Relaxed crystal structures

LuMn6Al6 (Imm2), relaxed in r2SCAN:
{"group": "Imm2", "cell": {"a": 8.698, "b": 8.963, "c": 5.109}, "sites": [["Lu", "2a", 0, 0, 0], ["Mn", "4c", 0.2367, 0, 0.4881], ["Mn", "8e", 0.2491, 0.2546, 0.7583], ["Al", "4c", 0.3418, 0, 0.9713], ["Al", "4d", 0, 0.1886, 0.5095], ["Al", "4d", 0, 0.3495, 0.0247]]}

TmMn4Al8 (I4/mmm), relaxed in r2SCAN:
{"group": "I4/mmm", "cell": {"a": 8.854, "c": 5.073}, "sites": [["Tm", "2a", 0, 0, 0], ["Mn", "8f", 0.25, 0.25, 0.25], ["Al", "8i", 0.3411, 0, 0], ["Al", "8j", 0.2798, 0.5, 0]]}

NdMn4Al8 (I4/mmm), relaxed in r2SCAN:
{"group": "I4/mmm", "cell": {"a": 8.976, "c": 5.118}, "sites": [["Nd", "2a", 0, 0, 0], ["Mn", "8f", 0.25, 0.25, 0.25], ["Al", "8i", 0.3444, 0, 0], ["Al", "8j", 0.2762, 0.5, 0]]}

ScMn4Al8 (I4/mmm), relaxed in r2SCAN:
{"group": "I4/mmm", "cell": {"a": 8.785, "c": 5.046}, "sites": [["Sc", "2a", 0, 0, 0], ["Mn", "8f", 0.25, 0.25, 0.25], ["Al", "8i", 0.338, 0, 0], ["Al", "8j", 0.2814, 0.5, 0]]}

UMn4Al8 (I4/mmm), relaxed in r2SCAN:
{"group": "I4/mmm", "cell": {"a": 8.833, "c": 5.192}, "sites": [["U", "2a", 0, 0, 0], ["Mn", "8f", 0.25, 0.25, 0.25], ["Al", "8i", 0.3432, 0, 0], ["Al", "8j", 0.2753, 0.5, 0]]}
